Relaxed structures from a DFT study of Mg on Ga's site at the Ga core of the Lomer edge dislocation in GaAs (F-43m)

They can include metastable forms and reference structures, such as a clean host or a free molecule. Learned potentials proposed many of the starting structures, and made any amorphous part.

The defect in the dipole's cell (As280Ga279Mg, charge +1), relaxed in r2SCAN:
560
Lattice="19.9079 -20.1493 -2.0116 19.9108 20.1493 1.9971 0 0 16.0337" pbc="T T T"
Ga 19.949 -18.004 -0.006
As 22.044 -16.567 -0.01
As 18.072 -16.512 -0.008
Ga 20.442 -12.25 -0.008
Ga 24.434 -12.283 -0.01
Ga 16.545 -12.138 -0.007
Ga 12.631 -11.974 -0.005
As 26.511 -10.882 -0.01
As 18.533 -10.754 -0.006
As 22.455 -10.813 -0.009
As 10.615 -10.667 -0.005
As 14.636 -10.671 -0.009
Ga 8.651 -6.669 0.014
Ga 12.579 -6.668 0.013
Ga 16.506 -6.567 -0.005
Ga 20.373 -6.478 -0.007
Ga 24.381 -6.468 -0.009
Ga 28.47 -6.377 -0.01
Ga 32.582 -6.377 -0.011
As 6.727 -5.233 0.009
As 14.505 -5.234 0.005
As 18.361 -5.038 -0.006
As 22.32 -5.027 -0.008
As 26.358 -4.974 -0.009
As 34.693 -4.974 -0.011
As 30.526 -4.854 -0.01
Ga 11.838 -1.251 0.025
Ga 9.398 -1.249 0.028
Ga 5.562 -0.823 0.002
Ga 15.669 -0.822 -0.004
Ga 1.54 -0.744 0.003
Ga 19.692 -0.743 -0.006
Ga 23.73 -0.698 -0.008
Ga 37.322 -0.698 -0.012
Ga 27.821 -0.62 -0.009
Ga 33.231 -0.62 -0.011
As 10.615 -5.343 0.061
As 19.552 -19.403 1.998
Ga 18.291 -15.095 1.996
Ga 22.259 -15.143 1.996
As 20.329 -13.674 1.996
As 24.346 -13.737 1.995
As 16.476 -13.517 1.996
Ga 18.536 -9.362 1.998
Ga 22.458 -9.368 1.995
Ga 26.502 -9.391 1.995
Ga 30.525 -9.399 1.994
Ga 10.616 -9.331 2.002
Ga 14.635 -9.336 2.001
As 8.601 -8.023 2.009
As 12.63 -8.023 2.007
As 16.583 -7.933 2
As 20.475 -7.9 1.998
As 24.465 -7.928 1.995
As 28.512 -7.874 1.994
Ga 6.84 -3.863 2.007
Ga 14.391 -3.863 2.003
Ga 18.163 -3.624 1.997
Ga 22.134 -3.596 1.996
Ga 26.223 -3.519 1.995
Ga 34.829 -3.519 1.993
Ga 30.526 -3.36 1.994
As 8.792 -2.52 2.022
As 12.438 -2.522 2.023
As 5.119 -2.211 2.005
As 16.111 -2.21 2
As 20.05 -2.147 1.998
As 24.06 -2.117 1.996
As 36.99 -2.116 1.992
As 28.224 -2.022 1.995
As 32.827 -2.022 1.993
Ga 8.193 1.927 2.016
Ga 13.04 1.927 2.014
Ga 4.055 2.097 2.006
Ga 17.177 2.097 2
Ga 21.192 2.145 1.997
Ga 25.131 2.206 1.996
Ga 35.922 2.207 1.991
Ga 28.793 2.683 1.994
Ga 32.259 2.683 1.993
As 10.616 3.12 2.007
As 6.239 3.47 2.003
As 14.993 3.47 2.002
As 19.097 3.582 1.997
As 23.069 3.637 1.996
As 26.77 3.934 1.994
As 34.282 3.934 1.993
As 30.526 4.28 1.994
Ga 8.601 7.723 2.002
Ga 12.633 7.723 2.001
Ga 16.708 7.865 1.999
Ga 20.7 7.898 1.998
Ga 24.597 8.011 1.993
Ga 28.511 8.175 1.994
As 10.617 9.245 2.001
As 14.63 9.266 2
As 18.687 9.335 1.999
As 22.608 9.395 1.997
As 26.505 9.477 1.992
Ga 24.636 13.582 1.997
Ga 16.763 13.681 2
Ga 20.769 13.67 1.999
As 18.822 15.122 1.999
As 22.782 15.111 2
Ga 10.614 -4.052 2.053
Ga 19.948 -18.003 4.002
As 22.042 -16.565 4
As 18.072 -16.51 4.001
Ga 20.443 -12.252 4.001
Ga 24.434 -12.282 3.999
Ga 16.55 -12.145 4.004
Ga 12.633 -11.978 4.004
As 26.511 -10.881 3.999
As 18.535 -10.756 4.002
As 22.455 -10.813 4
As 10.616 -10.674 4.006
As 14.642 -10.682 4.004
Ga 8.626 -6.679 4.01
Ga 12.604 -6.679 4.008
Ga 16.503 -6.564 4.004
Ga 20.372 -6.476 4.001
Ga 24.381 -6.468 4
Ga 28.47 -6.377 3.999
Ga 32.582 -6.377 3.998
As 10.615 -5.377 4.04
As 6.723 -5.225 4.01
As 14.507 -5.225 4.006
As 18.358 -5.036 4.002
As 22.321 -5.026 4.001
As 26.358 -4.974 3.999
As 34.693 -4.974 3.998
As 30.526 -4.853 3.998
Ga 9.398 -1.224 4.014
Ga 11.833 -1.224 4.013
Ga 5.551 -0.818 4.01
Ga 15.679 -0.818 4.005
Ga 1.537 -0.742 4.01
Ga 19.695 -0.742 4.002
Ga 23.731 -0.698 4
Ga 37.321 -0.698 3.996
Ga 27.821 -0.62 3.999
Ga 33.231 -0.619 3.997
As 7.746 0.538 4.009
As 13.484 0.538 4.007
As 3.674 0.696 4.01
As 17.557 0.696 4.003
As 21.588 0.746 4.001
As 25.625 0.818 4.001
As 35.428 0.82 3.996
As 29.283 1.346 3.999
As 31.769 1.346 3.998
Ga 10.616 4.646 4.01
Ga 6.404 4.916 4.009
Ga 14.83 4.915 4.007
Ga 18.883 5.007 4.002
Ga 22.851 5.053 4
Ga 26.68 5.307 3.998
Ga 34.373 5.307 3.996
Ga 30.527 5.58 3.997
As 8.581 6.219 4.007
As 12.652 6.219 4.006
As 16.795 6.412 4.004
As 20.813 6.475 4.002
As 24.666 6.632 3.997
As 28.517 6.84 3.997
As 32.536 6.84 3.996
Ga 14.641 10.757 4.004
Ga 18.684 10.78 4.004
Ga 22.606 10.787 4.002
Ga 26.507 10.813 4.001
As 16.677 12.221 4.004
As 20.667 12.248 4.004
As 24.559 12.216 4.003
As 12.63 12.275 4.005
Ga 22.979 16.524 4.002
Ga 19.009 16.553 4.004
As 21.092 18.002 4.003
As 19.552 -19.402 6.007
Ga 18.293 -15.097 6.007
Ga 22.259 -15.142 6.005
As 20.33 -13.674 6.006
As 24.346 -13.736 6.004
As 16.478 -13.52 6.008
Ga 18.536 -9.362 6.006
Ga 22.458 -9.367 6.004
Ga 26.502 -9.391 6.004
Ga 30.525 -9.399 6.003
Ga 10.615 -9.332 6.009
Ga 14.635 -9.337 6.008
As 8.6 -8.024 6.011
As 12.63 -8.024 6.008
As 16.583 -7.934 6.007
As 20.474 -7.899 6.005
As 24.466 -7.928 6.004
As 28.512 -7.874 6.003
Ga 10.615 -4.022 6.009
Ga 6.843 -3.859 6.011
Ga 14.389 -3.86 6.008
Ga 18.164 -3.623 6.006
Ga 22.134 -3.595 6.005
Ga 26.224 -3.519 6.003
Ga 34.828 -3.519 6.002
Ga 30.526 -3.36 6.002
As 8.79 -2.507 6.009
As 12.441 -2.509 6.01
As 5.118 -2.212 6.013
As 16.113 -2.211 6.007
As 20.051 -2.147 6.006
As 24.061 -2.116 6.004
As 36.99 -2.116 6
As 28.225 -2.022 6.003
As 32.827 -2.022 6.002
Ga 8.185 1.92 6.011
Ga 13.045 1.92 6.009
Ga 4.053 2.1 6.013
Ga 17.179 2.1 6.006
Ga 21.193 2.146 6.005
Ga 25.131 2.206 6.005
Ga 35.922 2.207 6
Ga 28.793 2.684 6.003
Ga 32.259 2.684 6.002
As 10.616 3.115 6.01
As 6.239 3.47 6.01
As 14.992 3.469 6.009
As 19.098 3.584 6.007
As 23.069 3.638 6.005
As 26.77 3.934 6.003
As 34.282 3.935 6.001
As 30.526 4.281 6.002
Ga 8.6 7.725 6.01
Ga 12.634 7.725 6.009
Ga 16.708 7.866 6.009
Ga 20.699 7.897 6.007
Ga 24.591 8.004 6.004
Ga 28.51 8.171 6.003
As 10.617 9.246 6.01
As 14.631 9.268 6.009
As 18.687 9.335 6.009
As 22.607 9.394 6.006
As 26.5 9.467 6.004
Ga 24.639 13.585 6.007
Ga 16.763 13.681 6.009
Ga 20.77 13.673 6.007
As 18.821 15.123 6.008
As 22.783 15.113 6.007
Ga 19.949 -18.004 8.012
As 22.044 -16.567 8.011
As 18.073 -16.511 8.012
Ga 20.443 -12.251 8.01
Ga 24.434 -12.283 8.009
Ga 16.55 -12.144 8.013
Ga 12.633 -11.978 8.013
As 26.512 -10.882 8.008
As 18.535 -10.755 8.011
As 22.456 -10.813 8.009
As 10.615 -10.674 8.013
As 14.642 -10.681 8.012
Ga 8.626 -6.68 8.011
Ga 12.604 -6.679 8.009
Ga 16.503 -6.564 8.01
Ga 20.372 -6.475 8.009
Ga 24.381 -6.468 8.008
Ga 28.47 -6.376 8.007
Ga 32.582 -6.377 8.006
As 10.615 -5.377 7.979
As 6.723 -5.224 8.013
As 14.508 -5.225 8.009
As 18.358 -5.036 8.01
As 22.321 -5.026 8.009
As 26.358 -4.974 8.007
As 34.693 -4.974 8.006
As 30.526 -4.853 8.007
Ga 9.398 -1.223 8.005
Ga 11.832 -1.225 8.006
Ga 5.55 -0.818 8.015
Ga 15.679 -0.818 8.009
Ga 1.536 -0.741 8.017
Ga 19.695 -0.741 8.009
Ga 23.731 -0.698 8.009
Ga 37.321 -0.697 8.005
Ga 27.821 -0.62 8.008
Ga 33.231 -0.619 8.006
As 7.746 0.538 8.012
As 13.484 0.538 8.011
As 3.674 0.696 8.016
As 17.556 0.696 8.01
As 21.588 0.747 8.009
As 25.625 0.819 8.009
As 35.428 0.82 8.004
As 29.283 1.346 8.007
As 31.769 1.347 8.006
Ga 10.616 4.646 8.009
Ga 6.403 4.916 8.013
Ga 14.829 4.915 8.011
Ga 18.882 5.006 8.012
Ga 22.849 5.051 8.01
Ga 26.679 5.305 8.008
Ga 34.373 5.306 8.006
Ga 30.526 5.579 8.007
As 8.581 6.219 8.014
As 12.652 6.219 8.013
As 16.795 6.411 8.013
As 20.812 6.474 8.012
As 24.664 6.629 8.008
As 28.516 6.838 8.007
As 32.536 6.838 8.006
Ga 14.641 10.757 8.014
Ga 18.684 10.781 8.013
Ga 22.606 10.787 8.01
Ga 26.507 10.811 8.008
As 16.677 12.221 8.013
As 20.668 12.249 8.011
As 24.559 12.215 8.009
As 12.63 12.275 8.014
Ga 22.978 16.525 8.011
Ga 19.009 16.554 8.012
As 21.091 18.003 8.011
As 19.554 -19.404 10.016
Ga 18.291 -15.095 10.016
Ga 22.26 -15.142 10.014
As 20.329 -13.674 10.014
As 24.348 -13.739 10.013
As 16.476 -13.516 10.019
Ga 18.536 -9.361 10.014
Ga 22.458 -9.367 10.012
Ga 26.502 -9.392 10.012
Ga 30.525 -9.399 10.011
Ga 10.615 -9.33 10.016
Ga 14.634 -9.335 10.015
As 8.6 -8.024 10.011
As 12.629 -8.022 10.01
As 16.583 -7.933 10.014
As 20.474 -7.9 10.013
As 24.466 -7.928 10.012
As 28.512 -7.874 10.011
Ga 10.615 -4.052 9.965
Ga 6.84 -3.862 10.016
Ga 14.391 -3.864 10.012
Ga 18.163 -3.624 10.014
Ga 22.134 -3.596 10.013
Ga 26.223 -3.519 10.012
Ga 34.829 -3.519 10.01
Ga 30.526 -3.36 10.011
As 8.792 -2.52 9.996
As 12.438 -2.522 9.997
As 5.119 -2.21 10.02
As 16.111 -2.21 10.014
As 20.05 -2.146 10.013
As 24.06 -2.116 10.013
As 36.99 -2.116 10.009
As 28.225 -2.022 10.012
As 32.827 -2.022 10.01
Ga 8.192 1.928 10.005
Ga 13.038 1.927 10.004
Ga 4.055 2.097 10.02
Ga 17.177 2.096 10.014
Ga 21.192 2.145 10.014
Ga 25.13 2.206 10.014
Ga 35.922 2.207 10.009
Ga 28.793 2.683 10.012
Ga 32.259 2.683 10.011
As 10.616 3.12 10.012
As 6.238 3.471 10.018
As 14.993 3.468 10.017
As 19.097 3.581 10.017
As 23.069 3.637 10.016
As 26.77 3.934 10.013
As 34.282 3.935 10.011
As 30.526 4.281 10.012
Ga 8.601 7.723 10.019
Ga 12.633 7.723 10.018
Ga 16.707 7.865 10.018
Ga 20.699 7.897 10.016
Ga 24.591 8.004 10.013
Ga 28.509 8.171 10.012
As 10.617 9.245 10.018
As 14.63 9.266 10.018
As 18.686 9.334 10.017
As 22.607 9.394 10.014
As 26.499 9.467 10.012
Ga 24.639 13.585 10.012
Ga 16.763 13.681 10.017
Ga 20.77 13.673 10.016
As 18.821 15.123 10.016
As 22.783 15.113 10.015
Ga 19.949 -18.004 12.02
As 22.045 -16.567 12.018
As 18.073 -16.511 12.019
Ga 20.442 -12.25 12.018
Ga 24.434 -12.283 12.016
Ga 16.545 -12.137 12.023
Ga 12.631 -11.974 12.022
As 26.512 -10.883 12.016
As 18.533 -10.754 12.019
As 22.455 -10.813 12.016
As 10.615 -10.667 12.024
As 14.636 -10.671 12.024
Ga 8.65 -6.67 12.005
Ga 12.578 -6.667 12.005
Ga 16.506 -6.567 12.019
Ga 20.373 -6.478 12.017
Ga 24.38 -6.468 12.016
Ga 28.469 -6.377 12.016
Ga 32.582 -6.377 12.015
As 10.613 -5.343 11.957
As 6.726 -5.233 12.013
As 14.505 -5.234 12.011
As 18.36 -5.037 12.017
As 22.32 -5.027 12.017
As 26.358 -4.974 12.016
As 34.693 -4.974 12.014
As 30.526 -4.853 12.015
Ga 11.836 -1.253 11.994
Ga 9.396 -1.247 11.991
Ga 5.561 -0.822 12.023
Ga 15.668 -0.823 12.017
Ga 1.54 -0.743 12.026
Ga 19.691 -0.743 12.017
Ga 23.729 -0.699 12.017
Ga 37.322 -0.698 12.013
Ga 27.821 -0.62 12.016
Ga 33.231 -0.62 12.014
As 7.756 0.545 12.01
As 13.473 0.542 12.009
As 3.68 0.693 12.027
As 17.55 0.692 12.02
As 21.586 0.745 12.018
As 25.623 0.818 12.018
As 35.429 0.819 12.013
As 29.283 1.346 12.016
As 31.769 1.346 12.015
Ga 10.616 4.643 12.02
Ga 6.406 4.91 12.024
Ga 14.827 4.909 12.022
Ga 18.882 5.006 12.02
Ga 22.85 5.053 12.02
Ga 26.68 5.307 12.017
Ga 34.373 5.307 12.015
Ga 30.527 5.58 12.016
As 8.581 6.216 12.023
As 12.652 6.216 12.022
As 16.793 6.409 12.022
As 20.812 6.474 12.02
As 24.665 6.632 12.02
As 28.516 6.84 12.017
As 32.536 6.84 12.016
Ga 14.641 10.757 12.022
Ga 18.684 10.781 12.021
Ga 22.606 10.788 12.018
Ga 26.506 10.812 12.014
As 16.677 12.22 12.021
As 20.667 12.248 12.019
As 24.559 12.216 12.016
As 12.63 12.275 12.022
Ga 22.978 16.525 12.019
Ga 19.009 16.554 12.02
As 21.092 18.003 12.019
As 19.555 -19.405 14.023
Ga 18.292 -15.095 14.023
Ga 22.259 -15.142 14.021
As 20.329 -13.674 14.021
As 24.348 -13.739 14.019
As 16.476 -13.517 14.024
Ga 18.534 -9.361 14.023
Ga 22.457 -9.367 14.021
Ga 26.502 -9.392 14.02
Ga 30.525 -9.4 14.019
Ga 10.615 -9.321 14.026
Ga 14.62 -9.317 14.024
As 8.615 -7.994 14.027
As 12.615 -7.993 14.025
As 16.581 -7.932 14.024
As 20.473 -7.9 14.022
As 24.465 -7.928 14.02
As 28.512 -7.874 14.02
Mg 10.608 -3.953 14.026
Ga 6.851 -3.899 14.028
Ga 14.381 -3.898 14.025
Ga 18.163 -3.632 14.023
Ga 22.131 -3.597 14.021
Ga 26.223 -3.519 14.02
Ga 34.829 -3.52 14.018
Ga 30.526 -3.361 14.019
As 8.643 -2.352 14.026
As 12.58 -2.365 14.027
As 5.125 -2.217 14.029
As 16.106 -2.216 14.024
As 20.047 -2.145 14.022
As 24.058 -2.116 14.021
As 36.992 -2.117 14.017
As 28.224 -2.022 14.02
As 32.828 -2.022 14.018
Ga 8.2 1.912 14.028
Ga 13.032 1.911 14.026
Ga 4.057 2.098 14.03
Ga 17.176 2.097 14.023
Ga 21.192 2.145 14.022
Ga 25.13 2.206 14.022
Ga 35.922 2.207 14.017
Ga 28.793 2.683 14.02
Ga 32.259 2.683 14.019
As 10.616 3.115 14.027
As 6.245 3.461 14.027
As 14.986 3.46 14.026
As 19.096 3.581 14.024
As 23.068 3.637 14.023
As 26.77 3.934 14.02
As 34.282 3.934 14.019
As 30.526 4.28 14.02
Ga 8.601 7.722 14.027
Ga 12.633 7.722 14.026
Ga 16.708 7.865 14.025
Ga 20.7 7.898 14.024
Ga 24.597 8.011 14.023
Ga 28.511 8.175 14.021
As 10.617 9.245 14.027
As 14.63 9.266 14.026
As 18.687 9.335 14.025
As 22.608 9.395 14.022
As 26.505 9.477 14.024
Ga 24.636 13.583 14.021
Ga 16.762 13.681 14.025
Ga 20.768 13.67 14.023
As 18.822 15.122 14.024
As 22.781 15.111 14.022
As 7.757 0.543 16.044
As 13.474 0.544 16.043
As 3.68 0.692 16.033
As 17.551 0.693 16.026
As 21.586 0.745 16.026
As 25.624 0.818 16.026
As 35.429 0.819 16.021
As 29.283 1.345 16.024
As 31.769 1.346 16.023
Ga 10.616 4.643 16.033
Ga 6.405 4.91 16.032
Ga 14.827 4.909 16.029
Ga 18.882 5.006 16.028
Ga 22.85 5.053 16.027
Ga 26.681 5.307 16.024
Ga 34.372 5.308 16.022
Ga 30.527 5.58 16.023
As 8.581 6.216 16.031
As 12.652 6.216 16.03
As 16.793 6.409 16.028
As 20.812 6.475 16.027
As 24.665 6.632 16.025
As 28.517 6.84 16.024
As 32.536 6.841 16.023
Ga 14.641 10.757 16.03
Ga 18.685 10.781 16.029
Ga 22.608 10.788 16.026
Ga 26.522 10.831 16.025
As 16.677 12.22 16.029
As 20.669 12.248 16.028
As 24.561 12.217 16.026
As 12.63 12.275 16.03
Ga 22.979 16.516 16.027
Ga 19.011 16.552 16.028
As 21.096 18.003 16.028
